Relaxed structures from a DFT study of these cases:
- N on Si's site with added H near the interface of SiO2 on Si(001)
- N on Si's site near the interface of SiO2 on Si(001)

They can include metastable forms and reference structures, such as a clean host or a free molecule. Learned potentials proposed many of the starting structures, and made any amorphous part.

A periodic cell (H7NO86Si165, charge -1, net moment 1 μB), relaxed in r2SCAN:
259
Lattice="12.1738 0 0 0 12.1738 0 -0.3008 0.1299 29.8115" pbc="T T T"
O 5.972 6.094 0.099
Si 9.357 11.274 0.118
O 3.803 1.416 0.204
Si 2.452 8.966 0.411
Si 2.255 0.945 0.548
O 10.413 10.11 0.48
Si 4.485 5.575 0.645
Si 11.721 7.696 0.638
Si 7.113 10.593 0.637
Si 5.281 1.946 0.698
Si 11.901 3.93 0.736
Si 7.458 6.634 0.684
Si 9.552 3.306 0.895
O 9.882 0.334 1.007
Si 2.319 11.003 1.685
Si 3.515 7.362 1.828
Si 6.108 0.107 1.929
Si 7.204 8.614 1.937
Si 10.904 9.452 1.929
Si 1.112 2.459 1.953
Si 8.411 4.985 2.047
Si 12.098 5.888 1.989
Si 4.822 3.76 2.074
Si 9.658 1.42 2.22
Si 5.324 8.033 3.243
Si 0.508 10.442 3.166
Si 4.168 11.586 3.15
Si 2.915 3.168 3.314
Si 1.758 6.667 3.262
Si 9.038 9.122 3.341
Si 7.802 0.716 3.437
Si 6.639 4.31 3.421
Si 10.245 5.577 3.397
Si 11.573 1.816 3.456
Si 1.12 8.576 4.547
Si 3.542 1.252 4.564
Si 4.75 9.829 4.633
Si 10.868 3.706 4.711
Si 2.361 4.944 4.727
Si 5.991 6.208 4.652
Si 8.436 10.994 4.681
Si 12.12 12.14 4.724
Si 7.204 2.507 4.799
Si 9.647 7.369 4.769
Si 1.774 0.647 6.016
Si 5.329 1.863 6.026
Si 4.197 5.559 6.044
Si 11.519 8.002 6.027
Si 2.928 9.184 5.979
Si 6.587 10.391 6.023
Si 9.051 3.107 6.106
Si 0.518 4.337 6.058
Si 7.798 6.759 6.077
Si 10.257 11.605 6.06
Si 5.983 0.05 7.38
Si 9.678 1.278 7.434
Si 1.146 2.487 7.375
Si 4.78 3.709 7.381
Si 12.096 6.167 7.401
Si 3.562 7.382 7.383
Si 7.191 8.58 7.423
Si 10.87 9.794 7.417
Si 2.359 11.006 7.368
Si 8.412 4.934 7.452
Si 7.815 0.668 8.744
Si 2.966 3.106 8.734
Si 0.525 10.453 8.736
Si 4.167 11.603 8.745
Si 11.511 1.933 8.784
Si 6.567 4.313 8.799
Si 10.27 5.551 8.77
Si 1.748 6.76 8.754
Si 5.376 7.951 8.79
Si 9.034 9.178 8.771
Si -0.066 0.101 10.122
Si 3.582 1.285 10.092
Si 7.243 2.49 10.125
Si 2.382 4.919 10.109
Si 9.61 7.336 10.134
Si 1.103 8.609 10.061
Si 4.772 9.79 10.116
Si 8.42 11.02 10.107
Si 10.947 3.782 10.184
Si 5.921 6.121 10.214
Si 11.458 7.989 11.42
Si 2.922 9.173 11.423
Si 10.25 11.67 11.44
Si 1.763 0.733 11.475
Si 5.413 1.865 11.461
Si 9.085 3.13 11.47
Si 7.8 6.691 11.52
Si 6.592 10.396 11.47
Si 0.641 4.417 11.578
Si 4.069 5.529 11.63
Si 10.789 9.807 12.74
Si 2.326 11.012 12.73
Si 6.02 0.055 12.841
Si 9.7 1.324 12.827
Si 7.066 8.512 12.799
Si 1.239 2.542 12.921
Si 4.839 3.639 12.887
Si 8.542 4.903 12.911
Si 0.195 6.378 12.872
Si 3.181 7.375 12.925
N 1.546 7.221 13.734
Si 0.485 10.379 14.033
Si 10.518 5.583 14.149
Si 8.929 9.182 14.082
Si 4.174 11.472 14.109
Si 7.872 0.725 14.188
Si 11.531 1.938 14.202
Si 5.201 7.878 14.175
Si 3.143 2.86 14.344
Si 6.657 4.223 14.281
Si 1.169 8.37 15.094
H 2.396 5.767 15.19
Si 9.697 7.389 15.371
Si -0.07 12.195 15.416
Si 5.98 6.118 15.507
Si 4.833 9.734 15.547
Si 8.415 11.027 15.459
Si 10.982 3.762 15.608
Si 3.63 0.931 15.669
Si 7.201 2.379 15.761
Si 2.752 4.524 15.916
Si 7.956 6.593 16.642
Si 11.424 8.312 16.615
Si 2.851 9.109 16.603
Si 10.386 11.309 16.694
Si 6.485 10.902 16.793
Si 1.793 12.059 16.824
Si 8.946 3.576 16.873
Si 5.586 1.008 17.012
Si 0.747 4.088 16.987
O 11.036 9.84 17.022
O 8.334 5.078 17.142
O 2.115 10.479 17.117
Si 4.554 5.341 17.2
O 0.64 5.479 17.814
H 5.296 4.284 17.944
O 7.851 7.607 17.922
O 3.065 8.152 17.941
H 10.152 12.021 17.979
O 0.844 2.9 18.102
O 11.602 7.703 18.122
O 6.92 10.148 18.203
O 1.444 0.395 18.343
O 9.318 3.13 18.411
Si 4.187 7.187 18.627
Si 11.856 6.284 18.816
Si 7.022 8.654 18.822
O 5.511 8.088 18.938
O 10.457 5.501 19.011
Si 1.575 1.832 19.057
Si 4.608 1.315 19.192
O 3.171 2.13 19.215
Si 9.751 4.167 19.587
O 4.341 11.988 19.809
O 3.733 6.719 20.145
O 5.581 2.132 20.208
O 0.473 6.45 20.194
O 7.806 8.775 20.234
O 8.47 4.638 20.436
O 0.793 1.812 20.479
O 10.844 3.406 20.477
H 2.138 10.99 20.601
O 6.109 5.732 20.779
O 10.558 0.861 21.132
O 7.973 1.442 21.057
O 8.71 11.12 21.12
Si 3.47 11.373 21.056
Si 11.549 2.15 21.18
H 2.449 8.009 21.184
Si 4.736 6.351 21.384
Si 6.54 2.031 21.504
Si 7.313 4.928 21.503
Si 8.108 9.679 21.542
Si 9.083 0.422 21.641
Si 0.567 6.986 21.7
O 4.201 10.076 21.689
O 1.78 8.038 21.876
O 6.755 3.523 22.092
O 11.351 7.708 22.075
O 3.36 0.344 22.201
O 5.091 7.688 22.211
O 4.044 5.225 22.31
O 6.717 9.832 22.338
O 9.181 9.02 22.537
O 0.752 5.682 22.644
Si 5.236 9.25 22.601
O 5.864 1.094 22.653
O 11.782 2.616 22.715
O 7.805 5.839 22.752
Si 4.334 1.137 23.211
O 3.882 2.683 23.177
O 9.987 4.563 23.194
Si 10.396 8.25 23.242
O 9.006 0.518 23.259
Si 3.885 4.234 23.578
Si 11.009 3.489 23.839
Si 8.975 5.644 23.856
O 9.768 7.026 24.108
Si 1.067 5.306 24.175
O 11.272 9.173 24.249
O 4.969 9.424 24.197
O 2.466 4.532 24.275
O 11.278 0.224 24.467
Si 9.827 0.923 24.584
O 4.235 0.45 24.681
O 10.086 2.51 24.732
O -0.077 4.292 24.727
O 5.048 4.504 24.68
O 1.107 6.664 25.035
O 1.681 11.995 24.964
O 4.796 7.047 25.128
O 8.394 5.111 25.258
Si 5.423 8.501 25.455
O 7.051 8.498 25.605
Si 0.206 12.164 25.614
Si 3.074 12.277 25.758
O 9.037 0.445 25.886
Si 4.943 5.615 25.857
Si 11.166 9.39 25.86
O 9.573 9.434 26.116
O -0.256 10.763 26.324
Si 1.106 7.379 26.482
O 2.251 8.524 26.491
O 0.304 1.331 26.56
Si 8.053 9.271 26.63
O 2.898 1.397 26.726
Si 7.751 5.081 26.737
O 6.282 5.751 26.738
O 11.854 8.143 26.65
O 3.303 11.003 26.72
O 3.672 5.248 26.763
O 7.435 10.758 26.818
O 4.806 8.968 26.881
O 7.454 3.559 27.173
Si 8.259 12.103 27.185
Si 3.311 9.479 27.255
Si 1.549 1.935 27.459
O 1.748 3.555 27.611
O 1.381 6.212 27.59
O 8.729 5.889 27.749
O 7.253 1.048 27.752
Si 2.475 5.012 27.816
O 8.144 8.475 28.029
Si 7.27 2.53 28.401
O 9.311 11.743 28.357
Si 8.729 7.159 28.798
O 3.003 9.39 28.84
O 1.262 1.217 28.882
H -0.172 4.302 29.137
O 5.872 2.63 29.228
H 6.03 10.511 29.201
O 8.543 2.814 29.346
O 3.161 5.17 29.274
O 10.26 7.441 29.316
O 0.658 8.472 29.807

A periodic cell (H7NO86Si165, charge -1, net moment 1 μB), relaxed in r2SCAN:
259
Lattice="12.1738 0 0 0 12.1738 0 -0.3008 0.1299 29.8115" pbc="T T T"
O 0.962 8.337 0.003
O 5.966 6.082 0.098
Si 9.348 11.266 0.107
O 3.8 1.403 0.212
Si 2.456 8.964 0.41
Si 2.249 0.936 0.543
O 10.402 10.101 0.474
Si 4.479 5.564 0.644
Si 11.723 7.691 0.64
Si 7.103 10.581 0.626
Si 5.281 1.931 0.7
Si 11.894 3.918 0.735
Si 7.453 6.628 0.673
Si 9.546 3.292 0.897
O 9.866 0.318 1.013
Si 2.31 10.994 1.687
Si 3.507 7.349 1.827
Si 6.099 0.089 1.929
Si 7.192 8.602 1.931
Si 10.893 9.446 1.923
Si 1.096 2.441 1.956
Si 8.396 4.972 2.035
Si 12.086 5.878 1.988
Si 4.809 3.745 2.073
Si 9.644 1.403 2.225
Si 5.314 8.018 3.244
Si 0.497 10.428 3.168
Si 4.16 11.569 3.156
Si 2.901 3.149 3.318
Si 1.75 6.648 3.262
Si 9.026 9.102 3.335
Si 7.787 0.697 3.442
Si 6.627 4.294 3.416
Si 10.228 5.558 3.39
Si 11.558 1.793 3.461
Si 1.101 8.554 4.546
Si 3.522 1.229 4.569
Si 5.972 6.188 4.649
Si 4.735 9.807 4.638
Si 10.844 3.687 4.713
Si 2.34 4.924 4.729
Si 8.421 10.968 4.681
Si 12.099 12.116 4.73
Si 7.184 2.491 4.796
Si 9.625 7.343 4.762
Si 1.752 0.615 6.025
Si 5.309 1.845 6.024
Si 4.176 5.538 6.044
Si 11.494 7.967 6.018
Si 2.907 9.159 5.975
Si 6.578 10.361 6.028
Si 9.027 3.087 6.108
Si 0.493 4.314 6.058
Si 7.776 6.738 6.073
Si 10.235 11.569 6.061
Si 9.645 1.244 7.423
Si 1.112 2.46 7.378
Si 4.748 3.686 7.386
Si 12.067 6.139 7.407
Si 3.531 7.357 7.389
Si 7.185 8.548 7.44
Si 10.838 9.747 7.412
Si 2.323 10.964 7.382
Si 5.961 12.199 7.374
Si 8.382 4.918 7.454
Si 7.788 0.636 8.742
Si 2.93 3.088 8.74
Si 0.486 10.371 8.741
Si 4.144 11.58 8.736
Si 11.469 1.887 8.774
Si 6.535 4.293 8.802
Si 10.236 5.535 8.777
Si 1.717 6.733 8.765
Si 5.35 7.93 8.785
Si 9.031 9.123 8.805
Si 3.539 1.251 10.077
Si 7.202 2.461 10.117
Si 2.328 4.893 10.119
Si 1.05 8.543 10.11
Si 4.75 9.774 10.105
Si 8.394 10.985 10.106
Si 12.049 12.202 10.082
Si 10.899 3.74 10.157
Si 5.882 6.103 10.211
Si 9.65 7.302 10.204
Si 1.698 0.646 11.411
Si 5.364 1.847 11.449
Si 2.901 9.156 11.405
Si 10.221 11.61 11.446
Si 9.038 3.105 11.461
Si 7.771 6.668 11.507
Si 6.564 10.376 11.469
Si 0.574 4.341 11.56
Si 4.021 5.521 11.633
Si 11.52 7.811 11.583
Si 10.791 9.737 12.735
Si 2.295 10.986 12.719
Si 9.658 1.289 12.808
Si 1.161 2.435 12.835
Si 7.063 8.497 12.798
Si 5.974 12.216 12.83
Si 4.749 3.612 12.873
Si 8.465 4.878 12.907
Si 3.202 7.414 12.939
Si 0.358 6.108 13.15
N 1.609 7.335 13.763
Si 0.455 10.393 14.039
Si 8.923 9.157 14.079
Si 4.119 11.511 14.111
Si 7.825 0.722 14.165
Si 11.464 1.928 14.19
Si 10.438 5.508 14.159
Si 5.196 7.909 14.183
Si 2.992 2.863 14.264
Si 6.562 4.204 14.266
Si 1.812 4.731 14.885
Si 1.182 8.424 15.122
Si 9.665 7.349 15.374
Si 8.385 11.023 15.425
Si -0.118 12.203 15.413
Si 5.902 6.111 15.494
Si 4.8 9.767 15.547
Si 10.815 3.7 15.632
Si 3.549 0.99 15.659
Si 7.104 2.367 15.741
Si 7.887 6.59 16.633
Si 11.407 8.295 16.6
Si 2.833 9.165 16.647
Si 10.346 11.295 16.679
Si 0.659 4.144 16.787
Si 6.469 10.924 16.77
Si 1.744 12.104 16.822
Si 8.807 3.553 16.878
Si 5.518 1.009 16.982
O 10.979 9.816 16.996
H 3.424 4.754 17.141
O 8.232 5.073 17.146
O 2.101 10.539 17.146
Si 4.701 5.472 17.397
O 0.634 5.462 17.744
O 1.101 2.963 17.832
O 7.727 7.607 17.911
O 3.071 8.238 18.001
H 10.101 11.994 17.97
O 11.615 7.699 18.109
H 5.591 4.555 18.159
O 6.957 10.202 18.181
O 1.412 0.461 18.337
O 9.181 3.128 18.426
Si 4.221 7.333 18.72
Si 11.839 6.247 18.751
Si 7.029 8.725 18.837
O 10.417 5.487 18.88
Si 1.615 1.936 18.955
O 5.496 8.277 19.093
Si 4.625 1.319 19.185
O 3.205 2.146 19.229
Si 9.672 4.212 19.535
O 4.365 11.998 19.819
O 5.625 2.134 20.177
O 0.397 6.358 20.17
O 3.713 6.835 20.216
O 7.889 8.83 20.207
O 0.763 2.021 20.336
O 8.435 4.759 20.402
O 10.753 3.475 20.456
H 2.148 11.023 20.61
O 6.077 5.797 20.802
O 10.598 0.917 21.098
O 8.011 1.49 21.061
Si 11.54 2.247 21.113
H 2.412 7.976 21.123
O 8.755 11.165 21.106
Si 3.479 11.406 21.066
Si 4.722 6.421 21.434
Si 6.565 2.062 21.486
Si 7.291 4.986 21.494
Si 8.146 9.728 21.527
Si 9.129 0.468 21.621
Si 0.524 6.977 21.643
O 1.682 8.096 21.742
O 4.201 10.121 21.737
O 6.755 3.563 22.059
O 11.302 7.666 22.057
O 3.371 0.393 22.198
O 4.026 5.283 22.341
O 5.107 7.735 22.279
O 6.736 9.879 22.297
O 5.886 1.131 22.64
O 0.799 5.715 22.625
O 9.193 9.069 22.55
Si 5.264 9.305 22.62
O 11.797 2.693 22.653
O 7.782 5.871 22.764
O 9.05 0.541 23.241
Si 4.357 1.173 23.205
O 3.91 2.721 23.178
O 9.973 4.598 23.182
Si 10.39 8.255 23.235
Si 3.89 4.266 23.59
Si 11.018 3.531 23.801
Si 8.959 5.667 23.856
O 9.741 7.054 24.119
Si 1.083 5.336 24.159
O 11.298 9.161 24.233
O 5.029 9.484 24.224
O 2.468 4.539 24.293
O 11.318 0.245 24.443
Si 9.867 0.946 24.564
O 4.263 0.482 24.677
O 10.124 2.533 24.702
O -0.079 4.337 24.699
O 5.056 4.541 24.688
O 1.134 6.689 25.026
O 1.715 12.01 24.954
O 4.801 7.087 25.14
O 8.387 5.116 25.258
Si 5.451 8.532 25.469
O 7.078 8.497 25.62
Si 0.237 12.174 25.594
Si 3.104 0.12 25.753
Si 11.192 9.397 25.841
O 9.085 0.467 25.876
Si 4.948 5.652 25.862
O 9.601 9.443 26.109
O -0.23 10.772 26.298
O 0.325 1.336 26.549
Si 1.128 7.394 26.477
O 2.278 8.534 26.497
O 11.879 8.159 26.648
Si 8.084 9.284 26.627
O 2.92 1.407 26.731
Si 7.75 5.099 26.737
O 6.286 5.782 26.747
O 3.327 11.019 26.717
O 3.682 5.275 26.771
O 7.467 10.775 26.793
O 4.833 8.991 26.899
O 7.445 3.584 27.19
Si 8.287 12.121 27.163
Si 3.332 9.496 27.259
Si 1.564 1.941 27.452
O 1.754 3.563 27.602
O 1.387 6.222 27.586
O 7.269 1.061 27.719
O 8.736 5.907 27.743
Si 2.478 5.021 27.81
O 8.171 8.503 28.037
Si 7.274 2.529 28.396
O 9.317 11.755 28.354
Si 8.733 7.171 28.794
O 3.008 9.406 28.843
O 1.265 1.226 28.877
H -0.178 4.282 29.136
O 5.88 2.608 29.233
H 6.017 10.499 29.192
O 8.55 2.798 29.343
O 3.153 5.162 29.276
O 10.264 7.436 29.321

A periodic cell (H7NO86Si165), relaxed in r2SCAN:
259
Lattice="12.1738 0 0 0 12.1738 0 -0.3008 0.1299 29.8115" pbc="T T T"
O 0.983 8.343 0.006
O 5.998 6.083 0.114
Si 9.384 11.264 0.112
O 3.841 1.399 0.219
Si 2.48 8.96 0.413
Si 2.292 0.933 0.548
O 10.452 10.113 0.484
Si 4.509 5.562 0.646
Si 11.742 7.692 0.632
Si 7.142 10.579 0.64
Si 5.317 1.935 0.712
Si 11.939 3.922 0.734
Si 7.486 6.631 0.682
Si 9.591 3.301 0.898
O 9.897 0.329 1.004
Si 2.355 10.993 1.695
Si 3.546 7.353 1.831
Si 6.145 0.094 1.938
Si 7.236 8.605 1.946
Si 10.936 9.45 1.928
Si 1.148 2.447 1.952
Si 8.447 4.984 2.04
Si 12.132 5.884 1.979
Si 4.85 3.75 2.082
Si 9.692 1.41 2.22
Si 0.544 10.431 3.175
Si 4.207 11.572 3.163
Si 2.947 3.152 3.324
Si 1.792 6.655 3.263
Si 5.356 8.023 3.25
Si 9.075 9.118 3.342
Si 7.838 0.709 3.444
Si 11.615 1.793 3.449
Si 6.678 4.305 3.414
Si 10.284 5.571 3.388
Si 3.573 1.234 4.575
Si 1.159 8.564 4.55
Si 4.794 9.816 4.646
Si 10.92 3.693 4.69
Si 2.395 4.933 4.727
Si 6.029 6.195 4.653
Si 8.486 10.991 4.687
Si -0.018 12.127 4.735
Si 7.244 2.509 4.793
Si 9.694 7.361 4.76
Si 1.805 0.625 6.036
Si 5.365 1.866 6.016
Si 4.232 5.545 6.045
Si 11.558 7.987 6.029
Si 2.963 9.173 5.98
Si 6.646 10.383 6.026
Si 9.115 3.09 6.077
Si 0.556 4.322 6.055
Si 7.849 6.75 6.061
Si 10.301 11.589 6.079
Si 6.032 0.057 7.361
Si 9.719 1.276 7.434
Si 1.172 2.477 7.388
Si 4.799 3.695 7.394
Si 8.492 4.917 7.409
Si -0.033 6.152 7.402
Si 3.601 7.372 7.383
Si 7.277 8.569 7.423
Si 10.917 9.77 7.432
Si 2.386 10.978 7.394
Si 7.857 0.66 8.736
Si 6.658 4.276 8.725
Si 5.44 7.96 8.745
Si 4.218 11.623 8.717
Si 11.54 1.918 8.804
Si 2.974 3.101 8.767
Si 10.321 5.538 8.771
Si 1.788 6.747 8.761
Si 9.113 9.137 8.818
Si 0.558 10.4 8.78
Si -0.052 0.069 10.125
Si 3.58 1.256 10.104
Si 7.249 2.476 10.114
Si 2.397 4.931 10.141
Si 6.075 6.104 10.072
Si 1.163 8.557 10.125
Si 4.861 9.825 10.052
Si 8.474 11.015 10.095
Si 10.957 3.772 10.199
Si 9.747 7.294 10.206
Si 4.273 5.501 11.436
Si 3.039 9.217 11.354
Si 6.649 10.426 11.449
Si 1.758 0.655 11.495
Si 5.401 1.87 11.461
Si 9.072 3.116 11.472
Si 7.864 6.689 11.498
Si 10.281 11.636 11.46
Si 0.636 4.396 11.623
Si 11.596 7.892 11.596
Si 3.783 7.438 12.641
Si 6.003 0.062 12.828
Si 9.662 1.294 12.816
Si 4.772 3.67 12.847
Si 7.266 8.581 12.758
Si 10.858 9.776 12.77
Si 2.348 10.941 12.77
Si 1.167 2.479 12.886
Si 8.405 4.857 12.911
Si 0.066 6.154 13.179
H 2.631 7.089 13.486
Si 5.468 8.03 14.12
Si 9.026 9.203 14.128
Si 0.548 10.165 14.09
Si 4.128 11.608 14.125
Si 7.824 0.74 14.178
Si 11.475 1.861 14.196
Si 10.281 5.465 14.215
Si 2.942 3.175 14.272
Si 6.533 4.233 14.284
N 1.077 6.503 14.668
Si 2.105 5.186 15.433
Si 9.634 7.356 15.445
Si -0.118 12.074 15.359
Si 5.893 6.181 15.47
Si 0.99 8.152 15.458
Si 4.745 9.785 15.507
Si 8.347 11.049 15.463
Si 3.519 1.165 15.626
Si 10.821 3.642 15.645
Si 7.086 2.382 15.746
Si 7.849 6.572 16.67
Si 2.775 9.173 16.689
Si 10.297 11.37 16.709
Si 1.729 12.188 16.748
Si 4.025 5.72 16.819
Si 6.387 10.913 16.781
Si 8.799 3.529 16.901
Si 0.569 4.249 16.905
Si 11.23 8.354 16.865
Si 5.476 1.041 16.991
O 2.12 10.624 17.044
O 8.219 5.048 17.142
O 10.801 9.886 17.186
H 4.246 4.342 17.362
O 0.316 5.62 17.734
O 7.796 7.612 17.926
H 10.113 12.231 17.908
O 1.06 3.141 17.994
O 1.353 0.566 18.24
O 3.013 8.449 18.159
O 6.814 10.143 18.183
O 9.149 3.087 18.44
O 11.319 7.784 18.394
Si 4.063 7.291 18.63
Si 6.96 8.658 18.821
Si 11.619 6.292 18.904
O 5.475 8.033 18.943
Si 1.574 1.977 18.989
O 10.235 5.491 19.055
Si 4.585 1.328 19.204
O 3.168 2.16 19.25
Si 9.584 4.125 19.616
O 4.309 12 19.803
O 3.658 6.683 20.107
O 5.603 2.12 20.19
O 0.339 6.293 20.227
O 7.763 8.8 20.215
O 0.727 1.943 20.37
O 10.726 3.398 20.459
O 8.317 4.561 20.483
H 2.101 10.999 20.571
O 6.015 5.711 20.809
Si 3.427 11.385 21.046
O 10.549 0.855 21.13
O 7.978 1.499 21.117
Si 11.501 2.178 21.146
H 2.351 7.958 21.069
O 8.638 11.151 21.089
Si 4.639 6.346 21.38
Si 6.509 2.023 21.526
Si 8.071 9.699 21.527
Si 9.068 0.426 21.646
Si 7.194 4.904 21.562
Si 0.499 6.929 21.695
O 4.168 10.1 21.688
O 1.688 8.018 21.764
O 11.289 7.653 22.083
O 3.299 0.354 22.192
O 6.631 3.507 22.164
O 4.993 7.697 22.183
O 3.942 5.236 22.324
O 6.682 9.803 22.333
O 9.176 9.065 22.502
O 5.82 1.044 22.627
Si 5.189 9.249 22.592
O 11.758 2.656 22.673
O 0.754 5.67 22.675
O 7.726 5.824 22.784
Si 4.296 1.123 23.201
O 3.867 2.674 23.171
O 9.963 4.605 23.176
Si 10.352 8.256 23.233
O 9.005 0.457 23.265
Si 3.843 4.222 23.585
Si 10.972 3.508 23.808
Si 8.93 5.655 23.856
O 9.677 7.062 24.105
Si 1.047 5.282 24.205
O 11.256 9.157 24.238
O 4.944 9.419 24.192
O 2.43 4.48 24.314
O 11.286 0.252 24.469
Si 9.82 0.919 24.573
O 4.219 0.434 24.671
O 10.036 2.516 24.672
O -0.123 4.284 24.732
O 5.02 4.507 24.669
O 1.674 11.995 24.969
O 1.105 6.637 25.065
O 4.8 7.046 25.124
O 8.394 5.096 25.265
Si 5.418 8.503 25.448
O 7.045 8.506 25.602
Si 0.202 12.168 25.619
Si 11.161 9.384 25.849
Si 3.068 12.271 25.759
O 9.048 0.456 25.893
Si 4.936 5.613 25.851
O 9.569 9.434 26.11
O -0.266 10.76 26.312
Si 1.101 7.372 26.501
O 2.246 8.517 26.508
O 0.305 1.325 26.581
Si 8.051 9.273 26.624
O 2.905 1.396 26.724
Si 7.751 5.076 26.74
O 6.276 5.734 26.736
O 11.849 8.142 26.651
O 3.295 11.002 26.727
O 3.667 5.261 26.768
O 7.44 10.762 26.823
O 4.805 8.968 26.877
O 7.47 3.555 27.191
Si 8.275 12.1 27.187
Si 3.312 9.476 27.255
Si 1.56 1.932 27.462
O 1.756 3.553 27.625
O 1.381 6.213 27.622
O 7.278 1.041 27.778
Si 2.48 5.012 27.825
O 8.729 5.891 27.75
O 8.151 8.478 28.027
Si 7.303 2.525 28.415
O 9.333 11.728 28.353
Si 8.742 7.163 28.789
O 3.025 9.388 28.847
O 1.292 1.21 28.891
H -0.139 4.286 29.136
H 6.047 10.493 29.213
O 5.914 2.63 29.258
O 3.18 5.16 29.282
O 10.274 7.441 29.319
O 8.584 2.811 29.352
